Relaxed structures from a DFT study of Li on Ga's site next to a vacancy of N in GaN (P63mc)

They can include metastable forms and reference structures, such as a clean host or a free molecule. Learned potentials proposed many of the starting structures, and made any amorphous part.

A periodic cell (77 Ga, 1 Li and 77 N atoms, charge -1), relaxed in r2SCAN:
155
Lattice="11.1433 -2.7573 5.1844 -1.5919 -8.2718 10.3687 6.3676 -5.5145 -10.3687" pbc="T T T"
N 7.938 -6.403 -8.413
Ga 6.366 -7.349 -7.781
N 6.365 -7.355 -5.825
N 9.541 -7.349 -5.824
N 12.715 -7.347 -5.818
N 4.784 -4.591 -5.819
Ga 6.367 -9.194 -5.18
Ga 4.778 -6.435 -5.183
Ga 7.952 -6.434 -5.185
Ga 11.138 -6.432 -5.186
N 6.371 -9.191 -3.238
N 9.555 -9.188 -3.233
N 12.741 -9.187 -3.234
N 15.937 -9.158 -3.229
N 4.776 -6.436 -3.229
N 7.962 -6.432 -3.231
N 11.156 -6.433 -3.23
N 3.185 -3.678 -3.231
N 6.366 -3.676 -3.213
Ga 4.772 -10.113 -2.552
Ga 7.956 -10.112 -2.591
Ga 11.147 -10.106 -2.594
Ga 14.339 -10.091 -2.596
Ga 6.369 -7.362 -2.583
Ga 9.557 -7.352 -2.592
Ga 12.758 -7.351 -2.596
Ga 15.993 -7.31 -2.599
Ga 4.772 -4.6 -2.582
Ga 7.961 -4.597 -2.584
N 6.429 -12.902 -0.654
N 4.774 -10.04 -0.654
N 7.966 -10.107 -0.64
N 11.149 -10.105 -0.64
N 14.331 -10.105 -0.643
N 3.17 -7.342 -0.633
N 6.383 -7.343 -0.632
N 9.557 -7.35 -0.638
N 12.741 -7.35 -0.641
N 4.777 -4.602 -0.631
N 7.963 -4.592 -0.634
N 11.144 -4.594 -0.643
N 3.187 -1.855 -0.632
Li 4.774 -11.949 -0.23
Ga 7.926 -11.962 -0.018
Ga 11.146 -11.947 0
Ga 14.331 -11.948 0.002
Ga 3.209 -9.215 -0.018
Ga 6.34 -9.215 -0.018
Ga 9.546 -9.194 -0.004
Ga 12.738 -9.189 0
Ga 4.776 -6.447 -0.004
Ga 7.961 -6.433 0.003
Ga 11.146 -6.431 -0.001
Ga 14.329 -6.43 0
Ga 3.183 -3.679 0.002
Ga 6.367 -3.676 0.004
Ga 1.586 -0.884 -0.017
N 14.318 -11.948 1.945
N 9.548 -3.683 1.948
N 9.542 -14.703 1.953
N 7.917 -11.947 1.955
N 11.126 -11.947 1.955
N 3.199 -9.224 1.955
N 6.348 -9.225 1.956
N 9.546 -9.193 1.952
N 12.733 -9.192 1.953
N 1.595 -6.443 1.955
N 4.773 -6.439 1.954
N 7.95 -6.445 1.958
N 11.141 -6.437 1.952
N 3.178 -3.669 1.958
N 6.365 -3.676 1.958
Ga 9.527 -12.867 2.588
Ga 12.73 -12.869 2.593
Ga 6.29 -12.826 2.585
Ga 4.773 -10.196 2.585
Ga 7.953 -10.113 2.586
Ga 11.14 -10.111 2.591
Ga 14.326 -10.119 2.601
Ga 3.191 -7.372 2.589
Ga 6.356 -7.373 2.59
Ga 9.549 -7.354 2.592
Ga 12.734 -7.353 2.594
Ga 1.592 -4.599 2.592
Ga 4.773 -4.596 2.592
Ga 7.961 -4.597 2.6
Ga 11.141 -4.591 2.595
Ga 3.17 -1.821 2.59
Ga 6.367 -1.832 2.598
N 14.262 -15.659 4.531
N 6.354 -12.862 4.549
N 9.541 -12.864 4.544
N 12.726 -12.864 4.544
N 1.59 -10.109 4.543
N 4.772 -10.123 4.55
N 7.957 -10.109 4.544
N 11.138 -10.11 4.545
N 3.184 -7.358 4.542
N 6.362 -7.362 4.545
N 9.55 -7.356 4.546
N 12.73 -7.353 4.548
N 1.592 -4.597 4.542
N 4.773 -4.596 4.546
N 11.141 -4.6 4.546
N 7.953 -4.613 4.551
Ga 12.765 -14.718 5.166
Ga 11.145 -11.953 5.178
Ga 4.773 -11.949 5.211
Ga 7.954 -11.946 5.18
Ga 3.179 -9.193 5.185
Ga 6.364 -9.195 5.182
Ga 9.55 -9.192 5.183
Ga 12.732 -9.192 5.184
Ga 1.59 -6.436 5.186
Ga 4.773 -6.435 5.184
Ga 7.956 -6.437 5.182
Ga 11.14 -6.425 5.181
Ga 3.182 -3.675 5.183
Ga 6.373 -3.672 5.176
Ga 9.554 -3.641 5.167
N 12.773 -14.704 7.139
N 7.958 -11.948 7.135
N 11.144 -11.949 7.134
N 3.182 -9.19 7.139
N 6.366 -9.189 7.137
N 9.551 -9.191 7.136
N 1.595 -6.431 7.129
N 4.777 -6.431 7.136
N 7.965 -6.423 7.138
N 11.144 -6.433 7.137
Ga 9.553 -12.866 7.775
Ga 12.738 -12.869 7.771
Ga 1.584 -10.106 7.786
Ga 4.773 -10.104 7.785
Ga 7.959 -10.108 7.779
Ga 11.142 -10.111 7.778
Ga -0.003 -7.351 7.817
Ga 9.552 -7.352 7.778
Ga 3.177 -7.347 7.784
Ga 6.37 -7.346 7.777
N 4.775 -10.109 9.734
N 7.96 -10.107 9.727
N 11.141 -10.109 9.727
N 9.553 -7.353 9.727
N 3.201 -7.347 9.735
N 6.373 -7.349 9.726
Ga 7.961 -11.944 10.375
Ga 11.141 -11.945 10.373
Ga 3.175 -9.186 10.365
Ga 6.368 -9.188 10.373
Ga 9.551 -9.19 10.386
N 11.141 -11.953 12.315
N 6.36 -9.188 12.315
N 9.548 -9.192 12.324
Ga 7.957 -10.109 13.001

The perfect supercell (156 Ga and 156 N atoms), relaxed in r2SCAN:
312
Lattice="-12.7352 0 10.3687 0 16.5436 0 -14.3271 8.2718 -5.1844" pbc="T T T"
N -12.736 7.353 -3.231
N -9.552 7.353 -3.231
N -14.328 10.11 -3.231
N -11.144 10.11 -3.231
N -15.92 12.868 -3.231
N -12.736 12.868 -3.231
N -9.552 12.868 -3.231
N -14.328 15.625 -3.231
N -11.144 15.625 -3.231
N -15.92 18.382 -3.231
N -12.736 18.382 -3.231
N -9.552 18.382 -3.231
N -14.328 21.139 -3.231
N -11.144 21.139 -3.231
N -15.92 23.897 -3.231
Ga -11.144 6.434 -2.592
Ga -7.96 6.434 -2.592
Ga -15.92 9.191 -2.592
Ga -12.736 9.191 -2.592
Ga -9.552 9.191 -2.592
Ga -14.328 11.948 -2.592
Ga -11.144 11.948 -2.592
Ga -7.96 11.948 -2.592
Ga -15.92 14.706 -2.592
Ga -12.736 14.706 -2.592
Ga -9.552 14.706 -2.592
Ga -14.328 17.463 -2.592
Ga -11.144 17.463 -2.592
Ga -7.96 17.463 -2.592
Ga -15.92 20.22 -2.592
Ga -12.736 20.22 -2.592
Ga -9.552 20.22 -2.592
Ga -14.328 22.977 -2.592
N -6.368 3.676 -0.639
N -3.185 3.676 -0.639
N -14.328 6.433 -0.639
N -11.144 6.434 -0.639
N -7.96 6.434 -0.639
N -4.776 6.434 -0.639
N -19.104 9.191 -0.639
N -15.92 9.191 -0.639
N -12.736 9.191 -0.639
N -9.552 9.191 -0.639
N -6.368 9.191 -0.639
N -3.185 9.191 -0.639
N -17.512 11.948 -0.639
N -14.328 11.948 -0.639
N -11.144 11.948 -0.639
N -7.96 11.948 -0.639
N -4.776 11.948 -0.639
N -19.104 14.705 -0.639
N -15.92 14.705 -0.639
N -12.736 14.705 -0.639
N -9.552 14.705 -0.639
N -6.368 14.705 -0.639
N -3.185 14.705 -0.639
N -17.512 17.463 -0.639
N -14.328 17.463 -0.639
N -11.144 17.463 -0.639
N -7.96 17.463 -0.639
N -4.776 17.463 -0.639
N -19.104 20.22 -0.639
N -15.92 20.22 -0.639
N -12.736 20.22 -0.639
N -9.552 20.22 -0.639
N -17.512 22.977 -0.639
Ga -3.185 1.838 0
Ga -0.001 1.838 0
Ga -11.144 4.595 0
Ga -7.96 4.595 0
Ga -4.776 4.595 0
Ga -1.593 4.595 0
Ga -15.92 7.353 0
Ga -12.736 7.353 0
Ga -9.552 7.353 0
Ga -6.368 7.353 0
Ga -3.185 7.353 0
Ga -0.001 7.353 0
Ga -17.512 10.11 0
Ga -14.328 10.11 0
Ga -11.144 10.11 0
Ga -7.96 10.11 0
Ga -4.776 10.11 0
Ga -1.593 10.11 0
Ga -19.104 12.867 0
Ga -15.92 12.867 0
Ga -12.736 12.867 0
Ga -9.552 12.867 0
Ga -6.368 12.867 0
Ga -3.185 12.867 0
Ga -0.001 12.867 0
Ga -17.512 15.624 0
Ga -14.328 15.624 0
Ga -11.144 15.624 0
Ga -7.96 15.624 0
Ga -4.776 15.624 0
Ga -1.593 15.624 0
Ga -19.104 18.382 0
Ga -15.92 18.382 0
Ga -12.736 18.382 0
Ga -9.552 18.382 0
Ga -6.368 18.382 0
Ga -17.512 21.139 0
Ga -14.328 21.139 0
Ga -19.104 23.896 0
N -6.368 1.839 1.953
N -3.184 1.839 1.953
N -11.144 4.596 1.953
N -7.96 4.596 1.953
N -4.776 4.596 1.953
N -19.103 7.353 1.954
N -15.92 7.353 1.954
N -12.736 7.353 1.954
N -9.552 7.353 1.953
N -6.368 7.353 1.953
N -3.184 7.353 1.954
N -20.695 10.11 1.953
N -17.512 10.11 1.953
N -14.328 10.11 1.954
N -11.144 10.11 1.954
N -7.96 10.11 1.953
N -4.776 10.11 1.954
N -22.287 12.868 1.953
N -19.103 12.868 1.953
N -15.92 12.868 1.953
N -12.736 12.868 1.954
N -9.552 12.868 1.954
N -6.368 12.868 1.954
N -3.184 12.868 1.954
N -20.695 15.625 1.954
N -17.512 15.625 1.954
N -14.328 15.625 1.953
N -11.144 15.625 1.953
N -7.96 15.625 1.954
N -4.776 15.625 1.953
N -22.287 18.382 1.953
N -19.103 18.382 1.954
N -15.92 18.382 1.954
N -12.736 18.382 1.954
N -9.552 18.382 1.953
N -20.695 21.139 1.954
N -17.512 21.139 1.954
N -14.328 21.139 1.954
N -22.287 23.897 1.954
Ga -4.776 0.919 2.592
Ga -9.552 3.677 2.592
Ga -6.368 3.677 2.592
Ga -3.184 3.677 2.592
Ga -17.512 6.434 2.592
Ga -14.328 6.434 2.592
Ga -11.144 6.434 2.592
Ga -7.96 6.434 2.592
Ga -4.776 6.434 2.592
Ga -22.287 9.191 2.592
Ga -19.103 9.191 2.592
Ga -15.92 9.191 2.592
Ga -12.736 9.191 2.592
Ga -9.552 9.191 2.592
Ga -6.368 9.191 2.592
Ga -3.184 9.191 2.592
Ga -20.695 11.948 2.592
Ga -17.512 11.948 2.592
Ga -14.328 11.948 2.592
Ga -11.144 11.948 2.592
Ga -7.96 11.948 2.592
Ga -4.776 11.948 2.592
Ga -22.287 14.706 2.592
Ga -19.103 14.706 2.592
Ga -15.92 14.706 2.592
Ga -12.736 14.706 2.592
Ga -9.552 14.706 2.592
Ga -6.368 14.706 2.592
Ga -3.184 14.706 2.592
Ga -20.695 17.463 2.592
Ga -17.512 17.463 2.592
Ga -14.328 17.463 2.592
Ga -11.144 17.463 2.592
Ga -7.96 17.463 2.592
Ga -22.287 20.22 2.592
Ga -19.103 20.22 2.592
Ga -15.92 20.22 2.592
Ga -12.736 20.22 2.592
Ga -20.695 22.977 2.592
N -12.736 3.676 4.546
N -9.552 3.676 4.546
N -6.368 3.676 4.546
N -20.695 6.434 4.546
N -17.512 6.434 4.546
N -14.328 6.434 4.546
N -11.144 6.434 4.546
N -7.96 6.434 4.546
N -25.471 9.191 4.546
N -22.287 9.191 4.546
N -19.104 9.191 4.546
N -15.92 9.191 4.546
N -12.736 9.191 4.546
N -9.552 9.191 4.546
N -6.368 9.191 4.546
N -23.879 11.948 4.546
N -20.695 11.948 4.546
N -17.512 11.948 4.546
N -14.328 11.948 4.546
N -11.144 11.948 4.546
N -7.96 11.948 4.546
N -25.471 14.705 4.546
N -22.287 14.705 4.546
N -19.104 14.705 4.546
N -15.92 14.705 4.546
N -12.736 14.705 4.546
N -9.552 14.705 4.546
N -6.368 14.705 4.546
N -23.879 17.463 4.546
N -20.695 17.463 4.546
N -17.512 17.463 4.546
N -14.328 17.463 4.546
N -11.144 17.463 4.546
N -7.96 17.463 4.546
N -25.471 20.22 4.546
N -22.287 20.22 4.546
N -19.104 20.22 4.546
N -15.92 20.22 4.546
N -23.879 22.977 4.546
Ga -9.552 1.838 5.184
Ga -6.368 1.838 5.184
Ga -17.512 4.595 5.184
Ga -14.328 4.595 5.184
Ga -11.144 4.595 5.184
Ga -7.96 4.595 5.184
Ga -22.287 7.353 5.184
Ga -19.104 7.353 5.184
Ga -15.92 7.353 5.184
Ga -12.736 7.353 5.184
Ga -9.552 7.353 5.184
Ga -6.368 7.353 5.184
Ga -23.879 10.11 5.184
Ga -20.696 10.11 5.184
Ga -17.512 10.11 5.184
Ga -14.328 10.11 5.184
Ga -11.144 10.11 5.184
Ga -7.96 10.11 5.184
Ga -25.471 12.867 5.184
Ga -22.287 12.867 5.184
Ga -19.104 12.867 5.184
Ga -15.92 12.867 5.184
Ga -12.736 12.867 5.184
Ga -9.552 12.867 5.184
Ga -6.368 12.867 5.184
Ga -23.879 15.624 5.184
Ga -20.695 15.624 5.184
Ga -17.512 15.624 5.184
Ga -14.328 15.624 5.184
Ga -11.144 15.624 5.184
Ga -7.96 15.624 5.184
Ga -25.471 18.382 5.184
Ga -22.287 18.382 5.184
Ga -19.104 18.382 5.184
Ga -15.92 18.382 5.184
Ga -12.736 18.382 5.184
Ga -23.879 21.139 5.184
Ga -20.695 21.139 5.184
Ga -25.471 23.896 5.184
N -12.736 1.839 7.138
N -9.552 1.839 7.138
N -17.512 4.596 7.138
N -14.328 4.596 7.138
N -11.144 4.596 7.138
N -19.103 7.353 7.138
N -15.92 7.353 7.138
N -12.736 7.353 7.138
N -9.552 7.353 7.138
N -20.695 10.11 7.138
N -17.512 10.11 7.138
N -14.328 10.11 7.138
N -11.144 10.11 7.138
N -19.103 12.868 7.138
N -15.92 12.868 7.138
N -12.736 12.868 7.138
N -9.552 12.868 7.138
N -20.695 15.625 7.138
N -17.512 15.625 7.138
N -14.328 15.625 7.138
N -11.144 15.625 7.138
N -19.103 18.382 7.138
N -15.92 18.382 7.138
N -20.695 21.139 7.138
Ga -11.144 0.919 7.776
Ga -15.92 3.677 7.776
Ga -12.736 3.677 7.776
Ga -9.552 3.677 7.776
Ga -17.512 6.434 7.776
Ga -14.328 6.434 7.776
Ga -11.144 6.434 7.776
Ga -19.103 9.191 7.776
Ga -15.92 9.191 7.776
Ga -12.736 9.191 7.776
Ga -9.552 9.191 7.776
Ga -17.512 11.948 7.776
Ga -14.328 11.948 7.777
Ga -11.144 11.948 7.776
Ga -19.103 14.706 7.776
Ga -15.92 14.706 7.776
Ga -12.736 14.706 7.776
Ga -9.552 14.706 7.776
Ga -17.512 17.463 7.776
Ga -14.328 17.463 7.776
Ga -19.103 20.22 7.776
N -12.736 3.676 9.73
N -14.328 6.434 9.73
N -12.736 9.191 9.73
N -14.328 11.948 9.73
N -12.736 14.705 9.73
N -14.328 17.463 9.73

A periodic cell (155 Ga, 1 Li and 155 N atoms, charge +1), relaxed in r2SCAN:
311
Lattice="-12.7352 0 10.3687 0 16.5436 0 -14.3271 8.2718 -5.1844" pbc="T T T"
N -12.738 7.351 -3.229
N -9.554 7.354 -3.234
N -14.329 10.117 -3.237
N -11.135 10.117 -3.238
N -15.914 12.861 -3.236
N -12.743 12.862 -3.229
N -9.554 12.868 -3.233
N -14.316 15.625 -3.235
N -11.143 15.621 -3.233
N -15.915 18.37 -3.23
N -12.733 18.376 -3.233
N -9.557 18.382 -3.237
N -14.323 21.117 -3.236
N -11.144 21.138 -3.232
N -15.918 23.871 -3.24
Ga -11.134 6.426 -2.591
Ga -7.962 6.433 -2.596
Ga -12.676 9.18 -2.585
Ga -9.539 9.19 -2.594
Ga -7.96 11.948 -2.593
Ga -14.314 11.955 -2.565
Ga -11.136 11.954 -2.589
Ga -12.725 14.706 -2.587
Ga -9.549 14.706 -2.591
Ga -15.899 14.761 -2.584
Ga -14.321 17.469 -2.588
Ga -11.141 17.46 -2.59
Ga -7.973 17.459 -2.593
Ga -15.922 20.207 -2.586
Ga -12.725 20.207 -2.589
Ga -9.551 20.217 -2.592
Ga -14.296 22.92 -2.585
Ga -15.608 8.988 -2.457
Ga -17.532 12.318 -2.459
N -6.37 3.681 -0.653
N -6.374 14.703 -0.651
N -3.181 14.702 -0.65
N -4.812 17.442 -0.658
N -7.966 17.459 -0.652
N -3.188 3.693 -0.64
N -14.328 6.431 -0.637
N -11.146 6.433 -0.64
N -7.964 6.435 -0.643
N -4.778 6.437 -0.64
N -19.091 9.197 -0.585
N -15.904 9.188 -0.622
N -12.737 9.192 -0.64
N -9.553 9.191 -0.642
N -6.37 9.195 -0.642
N -3.185 9.191 -0.637
N -14.324 11.949 -0.628
N -11.144 11.948 -0.639
N -7.962 11.948 -0.642
N -17.506 11.961 -0.623
N -4.777 11.95 -0.638
N -19.104 14.705 -0.64
N -15.918 14.703 -0.638
N -12.736 14.705 -0.637
N -9.553 14.705 -0.641
N -17.511 17.46 -0.637
N -14.327 17.46 -0.636
N -11.146 17.462 -0.64
N -19.102 20.218 -0.64
N -15.916 20.214 -0.633
N -12.735 20.218 -0.637
N -9.551 20.219 -0.64
N -17.508 22.968 -0.631
Ga -3.21 1.824 -0.46
Ga -11.141 4.593 0.002
Ga -7.964 4.597 0.005
Ga -4.805 4.604 -0.018
Ga -1.582 4.603 -0.016
Ga -15.933 7.314 0.031
Ga -12.732 7.348 0.008
Ga -9.553 7.354 0.001
Ga -6.379 7.36 -0.009
Ga -3.189 7.359 -0.003
Ga -20.668 10.095 -0.016
Ga -17.552 10.086 -0.004
Ga -14.303 10.126 0.039
Ga -11.134 10.113 0.006
Ga -7.961 10.114 0
Ga -4.779 10.114 0
Ga -1.593 10.109 0.001
Ga -19.144 12.874 0.029
Ga -15.893 12.879 0.037
Ga -12.721 12.875 0.01
Ga -9.547 12.871 0.003
Ga -6.371 12.871 0.005
Ga -3.186 12.864 0.007
Ga -17.514 15.629 0.008
Ga -14.319 15.63 0.009
Ga -11.138 15.627 0.003
Ga -7.958 15.626 0.003
Ga -4.782 15.596 0.042
Ga -1.599 15.596 -0.015
Ga -19.106 18.385 0
Ga -15.919 18.379 0.006
Ga -12.733 18.379 0.006
Ga -9.55 18.378 0.005
Ga -6.396 18.391 0.041
Ga -17.515 21.134 0.003
Ga -14.327 21.128 0.009
Ga -19.104 23.926 -0.015
N -6.422 1.885 1.926
N -4.798 4.609 1.942
N -6.385 7.367 1.946
N -4.762 15.555 1.927
N -22.286 23.897 1.95
N -11.147 4.598 1.954
N -7.968 4.619 1.954
N -19.101 7.345 1.96
N -3.186 7.35 1.956
N -15.918 7.354 1.966
N -12.738 7.355 1.956
N -9.561 7.361 1.952
N -20.699 10.117 1.959
N -17.493 10.12 1.953
N -14.323 10.112 1.969
N -11.147 10.113 1.954
N -7.968 10.111 1.951
N -4.777 10.108 1.953
N -3.167 12.849 1.957
N -22.289 12.871 1.953
N -19.102 12.867 1.963
N -15.916 12.87 1.967
N -12.737 12.868 1.957
N -9.555 12.869 1.953
N -6.377 12.853 1.953
N -20.696 15.624 1.952
N -17.511 15.624 1.957
N -14.327 15.625 1.96
N -11.145 15.624 1.954
N -7.959 15.626 1.951
N -22.289 18.381 1.951
N -19.103 18.38 1.954
N -15.921 18.38 1.961
N -12.742 18.381 1.959
N -9.569 18.382 1.953
N -20.696 21.138 1.95
N -17.508 21.136 1.959
N -14.329 21.14 1.961
Ga -6.4 3.639 2.598
Ga -9.55 3.674 2.587
Ga -17.521 6.432 2.595
Ga -14.325 6.434 2.599
Ga -11.144 6.433 2.593
Ga -7.975 6.439 2.595
Ga -4.811 6.489 2.597
Ga -22.28 9.191 2.585
Ga -19.103 9.191 2.571
Ga -15.921 9.194 2.604
Ga -12.729 9.189 2.603
Ga -9.555 9.194 2.594
Ga -6.377 9.208 2.592
Ga -3.187 9.202 2.595
Ga -20.703 11.942 2.595
Ga -17.511 11.946 2.602
Ga -14.321 11.952 2.609
Ga -11.14 11.952 2.596
Ga -7.963 11.952 2.593
Ga -4.779 11.954 2.588
Ga -22.289 14.706 2.59
Ga -19.107 14.708 2.595
Ga -15.919 14.711 2.599
Ga -12.729 14.707 2.595
Ga -9.541 14.712 2.591
Ga -6.344 14.715 2.579
Ga -3.233 14.698 2.601
Ga -20.699 17.463 2.587
Ga -17.514 17.465 2.594
Ga -14.329 17.464 2.598
Ga -11.143 17.462 2.592
Ga -7.94 17.479 2.579
Ga -22.286 20.221 2.587
Ga -19.108 20.222 2.586
Ga -15.921 20.219 2.597
Ga -12.733 20.219 2.591
Ga -20.693 22.978 2.586
Li -5.048 0.763 2.687
N -12.734 3.677 4.547
N -9.553 3.677 4.543
N -20.697 6.434 4.544
N -17.51 6.436 4.549
N -11.145 6.435 4.547
N -7.963 6.438 4.547
N -25.473 9.189 4.548
N -22.288 9.189 4.543
N -19.101 9.193 4.537
N -9.553 9.192 4.546
N -6.369 9.192 4.544
N -23.881 11.948 4.545
N -20.698 11.95 4.547
N -17.512 11.949 4.549
N -11.143 11.948 4.548
N -7.96 11.948 4.546
N -25.472 14.703 4.546
N -22.289 14.705 4.543
N -19.107 14.703 4.543
N -15.919 14.702 4.547
N -12.733 14.703 4.547
N -9.55 14.706 4.545
N -6.364 14.705 4.542
N -23.881 17.46 4.544
N -20.7 17.461 4.539
N -11.142 17.461 4.548
N -7.957 17.465 4.543
N -25.469 20.217 4.544
N -22.289 20.219 4.542
N -19.107 20.222 4.541
N -23.88 22.976 4.544
N -6.373 3.683 4.55
N -14.327 6.436 4.55
N -15.918 9.191 4.552
N -12.735 9.191 4.551
N -14.326 11.948 4.554
N -17.513 17.462 4.554
N -14.329 17.462 4.56
N -15.92 20.218 4.56
Ga -9.54 1.835 5.177
Ga -17.521 4.601 5.172
Ga -14.321 4.6 5.175
Ga -11.139 4.596 5.181
Ga -7.965 4.595 5.183
Ga -22.286 7.352 5.179
Ga -19.107 7.358 5.176
Ga -15.921 7.354 5.186
Ga -12.733 7.354 5.187
Ga -9.554 7.356 5.185
Ga -6.378 7.359 5.187
Ga -23.87 10.111 5.174
Ga -20.692 10.109 5.176
Ga -17.515 10.109 5.184
Ga -14.327 10.109 5.19
Ga -11.141 10.112 5.186
Ga -7.962 10.115 5.183
Ga -25.463 12.87 5.183
Ga -22.286 12.869 5.183
Ga -19.106 12.865 5.184
Ga -15.921 12.863 5.188
Ga -12.731 12.866 5.188
Ga -9.548 12.87 5.182
Ga -6.367 12.876 5.178
Ga -23.876 15.625 5.183
Ga -20.699 15.624 5.181
Ga -17.516 15.615 5.174
Ga -14.324 15.615 5.175
Ga -11.137 15.623 5.182
Ga -7.951 15.629 5.173
Ga -25.469 18.38 5.182
Ga -22.29 18.382 5.18
Ga -19.116 18.385 5.169
Ga -15.923 18.379 5.185
Ga -12.725 18.383 5.174
Ga -23.877 21.137 5.181
Ga -20.7 21.142 5.178
Ga -25.466 23.89 5.18
N -12.725 1.842 7.137
N -9.55 1.84 7.137
N -17.522 4.605 7.131
N -14.319 4.604 7.137
N -11.143 4.597 7.138
N -19.108 7.357 7.134
N -15.92 7.354 7.142
N -12.734 7.355 7.142
N -9.553 7.354 7.138
N -20.695 10.112 7.132
N -17.511 10.111 7.138
N -14.327 10.109 7.141
N -11.143 10.11 7.139
N -19.105 12.863 7.134
N -15.92 12.864 7.138
N -12.735 12.863 7.14
N -9.552 12.868 7.137
N -20.697 15.624 7.13
N -17.516 15.608 7.125
N -14.324 15.611 7.133
N -11.143 15.624 7.139
N -19.121 18.386 7.122
N -20.7 21.141 7.132
N -15.924 18.379 7.18
Ga -15.924 3.719 7.716
Ga -17.565 17.433 7.726
Ga -14.293 17.439 7.717
Ga -11.128 0.915 7.77
Ga -12.727 3.681 7.77
Ga -9.548 3.676 7.772
Ga -17.519 6.447 7.771
Ga -14.325 6.447 7.774
Ga -11.14 6.436 7.775
Ga -19.104 9.195 7.773
Ga -15.921 9.196 7.777
Ga -12.733 9.195 7.776
Ga -9.551 9.191 7.775
Ga -17.514 11.948 7.779
Ga -14.329 11.947 7.778
Ga -11.139 11.947 7.775
Ga -19.114 14.696 7.777
Ga -15.924 14.696 7.774
Ga -12.726 14.695 7.773
Ga -9.544 14.705 7.771
Ga -19.115 20.221 7.77
N -12.739 3.675 9.734
N -14.33 6.432 9.734
N -12.736 9.19 9.73
N -14.328 11.945 9.73
N -12.734 14.703 9.732
N -14.315 17.452 9.73
Ga -12.722 1.843 10.352
Ga -12.73 7.357 10.362
Ga -12.734 12.855 10.362
